Relaxed structures: Fm-3m Al(111) on Pm-3m YZn(111)

13 cells of Al(111) on 4 of YZn(111), with [4-1-3] along [10-1]; the film is strained by −0.9% and −0.9% in the plane and +0.9% along its normal. The learned potential PET-MAD placed the film on the substrate, for up to three pairs of terminations. DFT then relaxed up to 6 Å on each side of the interface, with the rest of the substrate held and the rest of the film rigid, and the same atoms of each slab alone.

The interface (Al78Y24Zn24), relaxed in r2SCAN+rVV10:
126
Lattice="10.0492 0 0 -5.0246 8.7029 0 0 0 38.4" pbc="T T F"
Y 2.509 4.349 6.965
Y 7.533 4.349 6.965
Y -0.003 8.7 6.965
Y 5.021 8.7 6.965
Zn -0.001 2.898 7.848
Zn 5.023 2.898 7.848
Zn -2.514 7.249 7.848
Zn 2.511 7.249 7.848
Y 2.515 1.448 8.899
Y 7.539 1.448 8.899
Y 0.002 5.799 8.899
Y 5.027 5.799 8.899
Zn 0.002 0 9.924
Zn 5.027 0 9.924
Zn -2.51 4.352 9.924
Zn 2.514 4.352 9.924
Y -0.001 2.899 10.971
Y 5.024 2.899 10.971
Y -2.514 7.25 10.971
Y 2.511 7.25 10.971
Zn 2.512 1.45 11.977
Zn 7.537 1.45 11.977
Zn 0 5.802 11.977
Zn 5.025 5.802 11.977
Y 5.047 0.003 12.996
Y 10.036 0.019 12.994
Y 7.525 4.327 13.001
Y 2.513 4.351 12.998
Zn -2.51 7.244 13.945
Zn 4.982 2.841 14.087
Zn -0.008 2.954 14.094
Zn 2.598 7.23 14.098
Y 7.532 1.446 14.95
Y 2.466 1.404 14.953
Y 5.099 5.781 14.957
Y -0.023 5.865 14.957
Zn 2.5 4.364 16.044
Zn 4.949 0.358 16.119
Zn -2.167 4.226 16.143
Zn 4.76 8.462 16.1
Y -2.501 7.251 17.139
Y 0.223 2.499 17.247
Y 5.224 3.294 17.247
Y 2.063 7.264 17.244
Zn 7.522 1.463 17.786
Zn -0.347 5.325 17.844
Zn 4.794 6.363 17.849
Zn 3.088 1.374 17.851
Al 2.485 4.38 18.816
Al 6.315 0.368 19.821
Al 9.075 0.975 19.833
Al 7.173 3.053 19.82
Al 1.655 1.701 19.934
Al 5.216 4.953 19.932
Al -2.14 5.697 19.852
Al 0.629 6.423 19.925
Al -4.075 7.706 19.858
Al -1.371 8.385 19.873
Al 4.333 2.386 19.977
Al -0.126 3.758 19.976
Al 3.297 6.953 19.971
Al 7.533 1.47 22.148
Al 2.119 0.132 22.193
Al 4.823 0.802 22.192
Al 0.162 2.14 22.239
Al 2.859 2.829 22.2
Al 5.603 3.469 22.229
Al -1.75 4.153 22.19
Al 0.987 4.829 22.2
Al 3.658 5.465 22.206
Al 6.368 6.167 22.189
Al -0.975 6.827 22.194
Al 1.75 7.518 22.229
Al 4.435 8.174 22.204
Al 0.582 0.601 24.513
Al 3.287 1.271 24.513
Al 5.993 1.94 24.513
Al -1.351 2.61 24.513
Al 1.355 3.279 24.513
Al 4.06 3.949 24.513
Al 6.766 4.618 24.513
Al -0.578 5.288 24.513
Al 2.128 5.957 24.513
Al 4.833 6.627 24.513
Al -2.51 7.296 24.513
Al 0.195 7.965 24.513
Al 2.901 8.635 24.513
Al 6.38 0.378 26.831
Al 9.085 1.048 26.831
Al 1.742 1.717 26.831
Al 4.447 2.387 26.831
Al 7.153 3.056 26.831
Al -0.191 3.725 26.831
Al 2.514 4.395 26.831
Al 5.22 5.064 26.831
Al -2.124 5.734 26.831
Al 0.582 6.403 26.831
Al 3.287 7.073 26.831
Al -4.056 7.742 26.831
Al -1.351 8.412 26.831
Al 2.134 0.156 29.142
Al 4.839 0.825 29.142
Al 7.545 1.495 29.142
Al 0.201 2.164 29.142
Al 2.906 2.834 29.142
Al 5.612 3.503 29.142
Al -1.732 4.173 29.142
Al 0.974 4.842 29.142
Al 3.679 5.511 29.142
Al 6.385 6.181 29.142
Al -0.959 6.85 29.142
Al 1.747 7.52 29.142
Al 4.453 8.189 29.142
Al 0.592 0.597 31.473
Al 3.298 1.266 31.473
Al 6.003 1.936 31.473
Al -1.341 2.605 31.473
Al 1.365 3.275 31.473
Al 4.071 3.944 31.473
Al 6.776 4.614 31.473
Al -0.567 5.283 31.473
Al 2.138 5.952 31.473
Al 4.844 6.622 31.473
Al -2.5 7.291 31.473
Al 0.206 7.961 31.473
Al 2.911 8.63 31.473

The strained slab of Fm-3m Al(111) alone (Al78), relaxed in r2SCAN+rVV10:
78
Lattice="10.0492 0 0 -5.0246 8.7029 0 0 0 25.6" pbc="T T F"
Al 6.358 0.338 7.019
Al 9.063 1.008 7.019
Al 1.72 1.677 7.019
Al 4.425 2.346 7.019
Al 7.131 3.016 7.019
Al -0.213 3.685 7.019
Al 2.493 4.355 7.019
Al 5.198 5.024 7.019
Al -2.145 5.694 7.019
Al 0.56 6.363 7.019
Al 3.266 7.033 7.019
Al -4.078 7.702 7.019
Al -1.372 8.372 7.019
Al 2.113 0.132 9.356
Al 4.819 0.801 9.356
Al 7.524 1.471 9.356
Al 0.181 2.14 9.356
Al 2.886 2.809 9.356
Al 5.592 3.479 9.356
Al -1.752 4.148 9.356
Al 0.954 4.818 9.356
Al 3.659 5.487 9.356
Al 6.365 6.157 9.356
Al -0.979 6.826 9.356
Al 1.727 7.496 9.356
Al 4.432 8.165 9.356
Al 0.563 0.587 11.641
Al 3.269 1.256 11.641
Al 5.974 1.926 11.641
Al -1.369 2.595 11.641
Al 1.336 3.264 11.641
Al 4.042 3.934 11.641
Al 6.747 4.603 11.641
Al -0.596 5.273 11.641
Al 2.109 5.942 11.641
Al 4.815 6.612 11.641
Al -2.529 7.281 11.641
Al 0.177 7.951 11.641
Al 2.882 8.62 11.641
Al 6.361 0.364 13.959
Al 9.066 1.033 13.959
Al 1.723 1.702 13.959
Al 4.428 2.372 13.959
Al 7.134 3.041 13.959
Al -0.21 3.711 13.959
Al 2.496 4.38 13.959
Al 5.201 5.05 13.959
Al -2.142 5.719 13.959
Al 0.563 6.389 13.959
Al 3.269 7.058 13.959
Al -4.075 7.728 13.959
Al -1.369 8.397 13.959
Al 2.115 0.141 16.27
Al 4.82 0.811 16.27
Al 7.526 1.48 16.27
Al 0.182 2.15 16.27
Al 2.888 2.819 16.27
Al 5.593 3.488 16.27
Al -1.75 4.158 16.27
Al 0.955 4.827 16.27
Al 3.661 5.497 16.27
Al 6.366 6.166 16.27
Al -0.977 6.836 16.27
Al 1.728 7.505 16.27
Al 4.434 8.175 16.27
Al 0.574 0.582 18.601
Al 3.279 1.252 18.601
Al 5.985 1.921 18.601
Al -1.359 2.59 18.601
Al 1.347 3.26 18.601
Al 4.052 3.929 18.601
Al 6.758 4.599 18.601
Al -0.586 5.268 18.601
Al 2.119 5.938 18.601
Al 4.825 6.607 18.601
Al -2.519 7.277 18.601
Al 0.187 7.946 18.601
Al 2.892 8.616 18.601

The interface (Al78Y24Zn24), relaxed in r2SCAN+rVV10:
126
Lattice="10.0492 0 0 -5.0246 8.7029 0 0 0 38.4" pbc="T T F"
Zn 0 2.901 6.722
Zn 5.025 2.901 6.722
Zn -2.512 7.252 6.722
Zn 2.513 7.252 6.722
Y 2.513 1.448 7.376
Y 7.538 1.448 7.376
Y 0.001 5.799 7.376
Y 5.025 5.799 7.376
Zn 2.51 4.349 8.296
Zn 7.535 4.349 8.296
Zn -0.002 8.701 8.296
Zn 5.023 8.701 8.296
Y -0.001 2.898 9.471
Y 5.024 2.898 9.471
Y -2.513 7.25 9.471
Y 2.512 7.25 9.471
Zn 2.514 1.452 10.461
Zn 7.538 1.452 10.461
Zn 0.001 5.803 10.461
Zn 5.026 5.803 10.461
Y 0 0 11.486
Y 5.025 0 11.486
Y -2.512 4.351 11.486
Y 2.512 4.351 11.486
Zn 0.046 2.928 12.44
Zn 5.025 2.882 12.434
Zn 2.473 7.254 12.493
Zn -2.521 7.223 12.617
Y 7.593 1.47 13.455
Y -0.07 5.836 13.522
Y 5.062 5.87 13.48
Y 2.502 1.339 13.575
Zn 2.466 4.349 14.482
Zn -2.572 4.487 14.527
Zn 5.123 0.056 14.577
Zn 5.084 8.593 14.734
Y 4.934 2.99 15.304
Y 0.032 2.917 15.415
Y 2.453 7.117 15.479
Y -2.262 7.334 16.057
Zn 7.457 1.303 16.277
Zn 5.236 5.959 16.362
Zn 0.251 5.524 16.795
Zn 2.286 1.638 16.858
Y 7.455 3.927 17.534
Y 5.03 0.951 17.786
Y 4.53 8.652 17.763
Y 3.315 4.558 17.979
Al 0.503 3.141 18.331
Al 1.631 7.197 18.453
Al -1.136 6.316 18.916
Al -2.672 8.572 19.048
Al 6.029 6.146 19.072
Al 7.49 0.978 19.89
Al 3.039 2.287 20.048
Al 5.719 3.304 19.972
Al 1.196 5.019 20.168
Al 3.61 6.771 20.207
Al 0.289 1.343 20.317
Al -1.376 3.783 20.258
Al -0.144 8.427 20.341
Al -2.218 6.752 21.507
Al 6.233 1.38 22.37
Al 1.622 2.745 22.404
Al 4.341 3.409 22.387
Al 7.04 4.132 22.446
Al 5.21 6.092 22.36
Al 3.515 0.693 22.497
Al -1.12 2.089 22.474
Al -0.303 4.812 22.492
Al 2.502 5.439 22.482
Al 3.165 8.13 22.459
Al -4.117 8.675 22.537
Al 0.462 7.369 22.598
Al 9.359 0.525 24.806
Al 2.015 1.195 24.806
Al 4.721 1.864 24.806
Al 7.426 2.534 24.806
Al 0.083 3.203 24.806
Al 2.788 3.873 24.806
Al 5.494 4.542 24.806
Al -1.85 5.212 24.806
Al 0.856 5.881 24.806
Al 3.561 6.551 24.806
Al -3.782 7.22 24.806
Al -1.077 7.889 24.806
Al 1.629 8.559 24.806
Al 5.107 0.302 27.124
Al 7.813 0.972 27.124
Al 0.469 1.641 27.124
Al 3.175 2.311 27.124
Al 5.88 2.98 27.124
Al -1.463 3.65 27.124
Al 1.242 4.319 27.124
Al 3.948 4.989 27.124
Al 6.653 5.658 27.124
Al -0.69 6.327 27.124
Al 2.015 6.997 27.124
Al 4.721 7.666 27.124
Al -2.623 8.336 27.124
Al 0.861 0.08 29.435
Al 3.567 0.749 29.435
Al 6.272 1.419 29.435
Al -1.071 2.088 29.435
Al 1.634 2.758 29.435
Al 4.34 3.427 29.435
Al 7.045 4.097 29.435
Al -0.298 4.766 29.435
Al 2.407 5.436 29.435
Al 5.113 6.105 29.435
Al -2.231 6.774 29.435
Al 0.475 7.444 29.435
Al 3.18 8.113 29.435
Al 9.369 0.521 31.766
Al 2.025 1.19 31.766
Al 4.731 1.86 31.766
Al 7.436 2.529 31.766
Al 0.093 3.199 31.766
Al 2.798 3.868 31.766
Al 5.504 4.538 31.766
Al -1.84 5.207 31.766
Al 0.866 5.877 31.766
Al 3.571 6.546 31.766
Al -3.772 7.215 31.766
Al -1.067 7.885 31.766
Al 1.639 8.554 31.766
